Relaxed structures: P4/n SrBr2(001) on F-43m ZnS(100)

1 cell of SrBr2(001) on 10 of ZnS(100), with [100] along [02-1]; the film is strained by +3.5% and +3.5% in the plane and −2.8% along its normal. The learned potential PET-MAD placed the film on the substrate, for up to three pairs of terminations. DFT then relaxed up to 6 Å on each side of the interface, with the rest of the substrate held and the rest of the film rigid, and the same atoms of each slab alone.

The interface (60 Br, 70 S, 30 Sr and 70 Zn atoms), relaxed in r2SCAN+rVV10:
230
Lattice="-3.7975 11.3925 0 -11.3925 -3.7975 0 0 0 53.76" pbc="T T F"
S -11.397 -1.899 6.745
S -7.599 1.899 6.745
S -11.397 5.696 6.745
S -3.802 5.696 6.745
S -7.599 9.494 6.745
Zn -11.396 -3.345 8.355
Zn -11.395 -0.449 8.353
Zn -3.8 -0.449 8.353
Zn -7.599 0.452 8.355
Zn -7.597 3.349 8.353
Zn -11.396 4.25 8.355
Zn -3.801 4.25 8.355
Zn -11.395 7.146 8.353
Zn -3.8 7.146 8.353
Zn -7.599 8.047 8.355
S -9.5 0.003 9.618
S -5.699 0.003 9.616
S -1.905 0.003 9.618
S -13.297 3.801 9.618
S -9.496 3.8 9.616
S -5.702 3.801 9.618
S -1.901 3.8 9.616
S -13.294 7.598 9.616
S -9.5 7.598 9.618
S -5.699 7.598 9.616
Zn -9.471 -1.896 10.97
Zn -5.725 -1.896 10.972
Zn -13.268 1.902 10.97
Zn -9.522 1.902 10.972
Zn -5.673 1.902 10.97
Zn -1.927 1.902 10.972
Zn -13.32 5.699 10.972
Zn -9.471 5.699 10.97
Zn -5.725 5.699 10.972
Zn -5.673 9.497 10.97
S -11.395 -1.899 12.298
S -7.598 -1.898 12.327
S -11.395 1.899 12.327
S -7.598 1.899 12.298
S -3.8 1.899 12.327
S -11.395 5.696 12.298
S -7.598 5.697 12.327
S -3.8 5.696 12.298
S -7.598 9.494 12.298
S -3.8 9.494 12.327
Zn -11.393 0 13.653
Zn -7.595 0 13.653
Zn -3.797 0 13.653
Zn 0 0 13.653
Zn -11.393 3.798 13.653
Zn -7.595 3.798 13.653
Zn -3.797 3.797 13.653
Zn -11.393 7.595 13.653
Zn -7.595 7.595 13.653
Zn -3.797 7.595 13.653
S -9.494 0 14.996
S -5.696 0 14.996
S -1.899 0 14.996
S -13.291 3.797 14.996
S -9.494 3.798 14.996
S -5.696 3.797 14.996
S -1.899 3.797 14.996
S -13.291 7.595 14.996
S -9.494 7.595 14.996
S -5.696 7.595 14.996
Zn -9.494 -1.899 16.339
Zn -5.696 -1.899 16.339
Zn -9.494 1.899 16.339
Zn -5.696 1.899 16.339
Zn -1.899 1.899 16.339
Zn -13.291 5.696 16.339
Zn -9.494 5.696 16.339
Zn -5.696 5.696 16.339
Zn -1.899 5.696 16.339
Zn -5.696 9.494 16.339
S -11.393 -1.899 17.681
S -7.595 -1.899 17.681
S -11.393 1.899 17.681
S -7.595 1.899 17.681
S -3.797 1.899 17.681
S -11.393 5.696 17.681
S -7.595 5.696 17.681
S -3.797 5.696 17.681
S -7.595 9.494 17.681
S -3.797 9.494 17.681
Zn -11.393 0 19.024
Zn -7.595 0 19.024
Zn -3.797 0 19.024
Zn 0 0 19.024
Zn -11.393 3.798 19.024
Zn -7.595 3.798 19.024
Zn -3.797 3.797 19.024
Zn -11.393 7.595 19.024
Zn -7.595 7.595 19.024
Zn -3.797 7.595 19.024
S -13.287 3.809 20.345
S -5.696 3.795 20.344
S -9.491 -0.002 20.363
S -5.701 -0.017 20.382
S -1.898 -0.03 20.352
S -9.498 3.818 20.375
S -1.892 3.794 20.366
S -13.284 7.602 20.374
S -9.5 7.607 20.362
S -5.699 7.581 20.37
Zn -9.477 -1.884 21.728
Zn -13.295 1.927 21.678
Zn -9.487 1.892 21.689
Zn -5.711 1.916 21.682
Zn -1.849 1.858 21.676
Zn -13.254 5.688 21.708
Zn -9.551 5.737 21.721
Zn -5.674 5.667 21.698
Zn -9.494 9.469 21.75
Zn -5.733 9.484 21.723
S -3.785 1.87 22.976
S -11.395 1.956 23.02
S -7.598 5.708 23.006
S -3.79 9.418 22.991
S -11.372 -1.929 23.055
S -7.595 -1.896 23.108
S -7.59 1.891 23.058
S -11.416 5.741 23.128
S -3.779 5.662 23.055
S -7.608 9.481 23.101
Zn -3.266 3.718 24.18
Zn -8.088 3.817 24.174
Zn -11.598 0.05 24.303
Zn -15.027 7.475 24.329
Zn -7.333 -0.028 24.449
Zn -3.989 0.04 24.403
Zn -11.251 3.795 24.443
Zn -7.409 7.552 24.416
Zn -3.979 7.592 24.397
Zn -11.669 7.656 24.512
Br -1.876 -0.154 25.742
Br -9.527 0.121 25.764
S -1.843 3.772 25.84
S -5.683 7.41 25.823
S -5.654 0.334 25.874
S -9.496 3.993 25.86
S -13.437 7.551 25.922
Br -9.478 7.615 25.899
Br -13.292 3.818 25.95
Sr -11.49 -1.868 27.542
Sr -8.486 2.294 27.932
Sr -4.833 -1.573 28.012
Sr -4.12 6.458 28.004
Br -7.881 -1.996 28.085
Sr -11.94 6.357 28.391
Br -6.27 4.395 28.813
Br -2.682 0.558 29.022
Br -2.422 4.224 29.137
Br -6.368 0.747 29.386
Br -10.28 0.36 29.466
Br -6.263 8.196 29.468
Br -10.077 4.122 29.883
Br -13.801 4.319 29.922
Br -14.099 7.956 30.14
Br -9.822 7.781 30.469
Sr -4.365 2.525 30.85
Sr -8.062 -1.211 31.106
Sr -12.291 1.929 31.316
Sr -7.553 5.833 31.328
Sr -5.263 10.54 31.454
Br -4.678 -0.262 32.208
Br -1.605 2.179 32.21
Br -7.121 2.814 32.209
Br -4.05 5.256 32.209
Br -10.061 0.6 33.103
Br -6.26 8.196 33.107
Br -7.848 -2.339 33.999
Br -12.271 3.537 33.998
Br -9.198 5.979 34
Br -14.717 6.611 34
Sr -11.364 -1.694 34.854
Sr -8.752 2.892 34.853
Sr -3.967 6.888 34.855
Sr -8.556 9.499 34.853
Sr -11.958 6.295 35.557
Br -2.582 0.464 35.804
Br -6.395 0.715 35.805
Br -2.332 4.278 35.805
Br -6.144 4.531 35.807
Br -10.059 0.599 36.549
Br -6.262 8.194 36.55
Br -9.94 -3.063 37.292
Br -10.176 4.261 37.291
Br -13.99 4.514 37.293
Br -9.926 8.077 37.291
Sr -4.362 2.497 37.538
Sr -7.766 -0.707 38.244
Sr -12.355 1.905 38.243
Sr -7.568 5.901 38.245
Sr -4.954 10.486 38.243
Br -4.678 -0.262 39.096
Br -1.605 2.179 39.099
Br -7.121 2.814 39.097
Br -4.05 5.256 39.098
Br -10.061 0.6 39.992
Br -6.26 8.196 39.996
Br -7.848 -2.339 40.888
Br -12.271 3.537 40.887
Br -9.198 5.979 40.889
Br -14.717 6.611 40.888
Sr -3.973 6.957 41.669
Sr -8.556 9.424 41.663
Sr -11.355 -1.734 41.786
Sr -8.771 2.931 41.783
Br -6.37 0.743 42.352
Br -2.357 4.251 42.352
Br -2.58 0.398 42.532
Br -6.148 4.592 42.529
Sr -11.963 6.293 42.491
Br -6.265 8.191 43.42
Br -10.061 0.6 43.658
Br -9.921 -3.125 44.231
Sr -4.367 2.498 44.18
Br -10.199 4.325 44.23
Br -14.001 4.463 44.171
Br -9.92 8.122 44.168
Sr -7.446 -0.556 44.801
Sr -12.68 1.743 44.81
Sr -7.135 5.863 45.209
Sr -5.399 10.521 45.212
Br -7.186 2.547 45.621
Br -1.544 2.45 45.624
Br -4.179 5.148 45.748
Br -4.557 -0.15 45.751
Br -6.271 8.193 47.007

The strained slab of P4/n SrBr2(001) alone (60 Br and 30 Sr atoms), relaxed in r2SCAN+rVV10:
90
Lattice="-3.7975 11.3925 0 -11.3925 -3.7975 0 0 0 34.56" pbc="T T F"
Br -9.982 0.605 6.816
Br -7.896 -2.446 8.077
Br -12.082 3.649 8.073
Br -9.106 6.249 8.195
Br -14.709 6.364 8.158
Sr -10.837 -1.737 8.586
Sr -9.114 2.943 8.648
Sr -3.579 7.098 8.983
Sr -8.818 9.35 9.064
Br -2.58 0.51 9.6
Br -6.17 4.416 9.605
Br -6.383 0.652 9.671
Br -2.345 4.364 9.663
Sr -11.905 6.297 9.653
Br -6.205 8.172 10.178
Br -10.052 0.592 10.408
Br -9.918 -3.004 11.29
Sr -4.352 2.496 11.335
Br -10.152 4.198 11.319
Br -13.937 4.557 11.467
Br -9.915 8.039 11.5
Sr -7.528 5.856 12.057
Sr -4.95 10.534 12.06
Sr -7.761 -0.635 12.17
Sr -12.333 1.843 12.159
Br -4.666 -0.265 12.945
Br -1.592 2.176 12.947
Br -7.108 2.811 12.946
Br -4.037 5.254 12.946
Br -10.048 0.597 13.841
Br -6.247 8.193 13.845
Br -7.835 -2.341 14.736
Br -12.259 3.534 14.735
Br -9.186 5.976 14.738
Br -14.705 6.608 14.737
Sr -11.351 -1.697 15.591
Sr -8.739 2.889 15.59
Sr -3.955 6.885 15.592
Sr -8.544 9.497 15.59
Sr -11.945 6.292 16.294
Br -2.569 0.461 16.541
Br -6.382 0.713 16.543
Br -2.319 4.275 16.542
Br -6.132 4.528 16.544
Br -10.047 0.596 17.286
Br -6.25 8.191 17.287
Br -9.927 -3.066 18.029
Br -10.163 4.258 18.028
Br -13.978 4.511 18.03
Br -9.914 8.074 18.028
Sr -4.35 2.494 18.275
Sr -7.753 -0.709 18.981
Sr -12.342 1.902 18.981
Sr -7.555 5.899 18.982
Sr -4.942 10.484 18.98
Br -4.666 -0.265 19.834
Br -1.592 2.176 19.836
Br -7.108 2.811 19.834
Br -4.037 5.254 19.835
Br -10.048 0.597 20.729
Br -6.247 8.193 20.733
Br -7.835 -2.341 21.625
Br -12.259 3.534 21.624
Br -9.186 5.976 21.626
Br -14.705 6.608 21.625
Sr -3.96 6.954 22.406
Sr -8.543 9.421 22.4
Sr -11.343 -1.737 22.523
Sr -8.759 2.928 22.52
Br -6.357 0.74 23.089
Br -2.345 4.248 23.089
Sr -11.95 6.291 23.228
Br -2.568 0.396 23.269
Br -6.136 4.589 23.266
Br -6.253 8.189 24.157
Br -10.049 0.597 24.395
Sr -4.355 2.495 24.917
Br -13.989 4.461 24.909
Br -9.908 8.119 24.905
Br -9.909 -3.128 24.968
Br -10.186 4.322 24.967
Sr -7.433 -0.559 25.538
Sr -12.668 1.74 25.547
Sr -7.122 5.86 25.946
Sr -5.387 10.518 25.949
Br -1.532 2.447 26.361
Br -7.174 2.545 26.359
Br -4.545 -0.153 26.488
Br -4.166 5.145 26.486
Br -6.258 8.19 27.744

The interface (60 Br, 70 S, 30 Sr and 70 Zn atoms), relaxed in r2SCAN+rVV10:
230
Lattice="-3.7975 11.3925 0 -11.3925 -3.7975 0 0 0 51.84" pbc="T T F"
Zn -9.499 -1.897 6.657
Zn -5.702 1.901 6.657
Zn -9.499 5.698 6.657
Zn -1.904 5.698 6.657
Zn -5.702 9.496 6.657
S -11.607 -1.897 6.857
S -7.39 -1.896 6.853
S -11.188 1.901 6.853
S -7.809 1.901 6.857
S -3.593 1.901 6.853
S -11.607 5.699 6.857
S -7.39 5.699 6.853
S -4.012 5.698 6.857
S -7.809 9.496 6.857
S -3.593 9.496 6.853
Zn -11.395 0.003 8.244
Zn -7.597 0.001 8.244
Zn -3.8 0.003 8.244
Zn -0.002 0.001 8.244
Zn -11.394 3.799 8.244
Zn -7.597 3.801 8.244
Zn -3.799 3.799 8.244
Zn -11.395 7.598 8.244
Zn -7.597 7.596 8.244
Zn -3.8 7.598 8.244
S -9.496 -0.014 9.594
S -5.698 0.018 9.596
S -1.901 -0.015 9.594
S -13.294 3.783 9.594
S -9.496 3.815 9.596
S -5.699 3.783 9.594
S -1.901 3.815 9.596
S -13.293 7.613 9.596
S -9.496 7.58 9.594
S -5.698 7.613 9.596
Zn -5.696 -1.899 10.934
Zn -9.493 1.899 10.934
Zn -1.898 1.899 10.934
Zn -13.291 5.696 10.934
Zn -5.696 5.696 10.934
Zn -9.493 -1.897 10.956
Zn -5.696 1.901 10.956
Zn -9.493 5.698 10.956
Zn -1.898 5.698 10.956
Zn -5.696 9.496 10.956
S -11.393 -1.899 12.278
S -7.595 -1.899 12.278
S -11.393 1.899 12.278
S -7.595 1.899 12.278
S -3.797 1.899 12.278
S -11.393 5.696 12.278
S -7.595 5.696 12.278
S -3.797 5.696 12.278
S -7.595 9.494 12.278
S -3.797 9.494 12.278
Zn -11.393 0 13.62
Zn -7.595 0 13.62
Zn -3.797 0 13.62
Zn 0 0 13.62
Zn -11.393 3.798 13.62
Zn -7.595 3.798 13.62
Zn -3.797 3.797 13.62
Zn -11.393 7.595 13.62
Zn -7.595 7.595 13.62
Zn -3.797 7.595 13.62
S -9.494 0 14.963
S -5.696 0 14.963
S -1.899 0 14.963
S -13.291 3.797 14.963
S -9.494 3.798 14.963
S -5.696 3.797 14.963
S -1.899 3.797 14.963
S -13.291 7.595 14.963
S -9.494 7.595 14.963
S -5.696 7.595 14.963
Zn -9.494 -1.899 16.306
Zn -5.696 -1.899 16.306
Zn -9.494 1.899 16.306
Zn -5.696 1.899 16.306
Zn -1.899 1.899 16.306
Zn -13.291 5.696 16.306
Zn -9.494 5.696 16.306
Zn -5.696 5.696 16.306
Zn -1.899 5.696 16.306
Zn -5.696 9.494 16.306
S -11.393 -1.899 17.648
S -7.595 -1.899 17.648
S -11.393 1.899 17.648
S -7.595 1.899 17.648
S -3.797 1.899 17.648
S -11.393 5.696 17.648
S -7.595 5.696 17.648
S -3.797 5.696 17.648
S -7.595 9.494 17.648
S -3.797 9.494 17.648
Zn -11.414 -0.004 18.962
Zn -7.583 0.001 18.994
Zn -3.767 -0.003 18.984
Zn -11.416 3.799 18.975
Zn -7.594 3.796 18.987
Zn -3.805 3.796 19.019
Zn -15.153 7.591 18.987
Zn -11.396 7.598 18.98
Zn -7.604 7.596 19.013
Zn -3.811 7.597 18.991
S -9.521 -0.039 20.283
S -5.664 -0.005 20.318
S -1.86 -0.021 20.322
S -13.302 3.845 20.321
S -9.513 3.81 20.302
S -1.876 3.817 20.339
S -9.527 7.633 20.338
S -5.726 3.76 20.376
S -13.268 7.558 20.35
S -5.689 7.594 20.361
Zn -9.46 -1.93 21.65
Zn -9.565 1.883 21.597
Zn -1.825 1.872 21.646
Zn -9.611 5.71 21.644
Zn -5.62 -1.851 21.71
Zn -5.663 1.822 21.748
Zn -13.302 1.977 21.666
Zn -5.726 5.681 21.705
Zn -5.705 9.517 21.716
Zn -13.254 5.686 21.755
S -7.706 1.554 22.945
S -3.677 2.043 23.012
S -3.77 5.496 23.007
S -7.744 5.861 23.014
S -11.316 -2.081 23.074
S -7.605 -1.742 23.076
S -11.403 2.145 23.07
S -7.563 9.33 23.062
Zn -11.389 0.035 23.221
Zn -7.552 3.694 23.17
S -11.404 5.53 23.162
S -3.748 9.587 23.154
Zn -4.253 7.502 23.643
Zn -10.998 7.591 23.715
Zn -3.609 -0.013 23.832
Br -5.883 3.824 24.938
Br -1.728 0.191 25.665
Br -5.338 0.432 25.733
Br -5.671 7.71 25.767
Br -9.658 8.048 25.818
Sr -8.104 -0.729 25.923
Sr -3.244 3.032 26.031
Sr -14.413 5.69 26.165
Sr -7.928 5.452 26.327
Br -11.579 -0.263 26.942
Br -2.512 6.5 27.044
Br -8.55 2.151 27.105
Br -11.034 5.031 27.139
Br -13.183 8.187 27.425
Sr -7.458 9.908 27.411
Br -5.406 4.328 28.007
Br -6.497 -1.218 28.765
Br -3.438 1.327 28.791
Sr -11.261 2.391 28.807
Br -4.645 9.819 28.806
Br -7.637 7.229 28.888
Sr -11.744 -2.188 29.506
Sr -10.785 7.057 29.499
Sr -6.605 1.901 29.568
Sr -4.404 6.694 29.6
Br -9.355 0.387 30.393
Br -9.245 4.316 30.394
Br -1.884 4.296 30.393
Br -13.168 4.424 30.392
Br -5.564 4.303 31.288
Br -13.156 8.102 31.292
Br -1.647 0.517 32.185
Br -5.571 0.627 32.182
Br -5.558 7.982 32.183
Br -9.481 8.093 32.184
Sr -8.31 -0.869 33.039
Sr -3.142 3.255 33.037
Sr -7.984 5.356 33.038
Sr -14.211 5.681 33.037
Sr -7.463 10.001 33.741
Br -11.465 -0.29 33.991
Br -8.567 2.201 33.989
Br -11.055 5.102 33.988
Br -2.563 6.41 33.99
Br -5.564 4.304 34.733
Br -13.159 8.102 34.734
Br -6.36 -1.185 35.477
Br -3.46 1.305 35.475
Br -7.666 7.306 35.476
Br -4.768 9.795 35.475
Sr -11.261 2.407 35.722
Sr -11.782 -2.24 36.429
Sr -6.617 1.883 36.428
Sr -4.513 6.725 36.428
Sr -10.737 7.053 36.427
Br -9.355 0.387 37.282
Br -9.245 4.316 37.283
Br -1.884 4.296 37.281
Br -13.168 4.424 37.281
Br -5.564 4.303 38.176
Br -13.156 8.102 38.18
Br -1.647 0.517 39.073
Br -5.571 0.627 39.071
Br -5.558 7.982 39.072
Br -9.481 8.093 39.072
Sr -14.256 5.742 39.847
Sr -8.273 -0.927 39.853
Sr -3.135 3.212 39.967
Sr -8.001 5.394 39.97
Br -8.604 2.207 40.536
Br -2.526 6.403 40.536
Br -11.432 -0.34 40.713
Br -11.094 5.155 40.716
Sr -7.468 10 40.675
Br -13.163 8.102 41.604
Br -5.565 4.303 41.842
Br -6.399 -1.152 42.355
Br -3.44 1.24 42.414
Sr -11.264 2.403 42.364
Br -7.688 7.367 42.415
Br -4.737 9.762 42.352
Sr -6.975 1.817 42.994
Sr -4.166 6.797 42.985
Sr -11.459 -1.949 43.393
Sr -11.073 6.759 43.396
Br -9.034 4.135 43.808
Br -2.096 4.47 43.806
Br -9.523 0.396 43.933
Br -13.004 4.408 43.935
Br -13.167 8.098 45.191
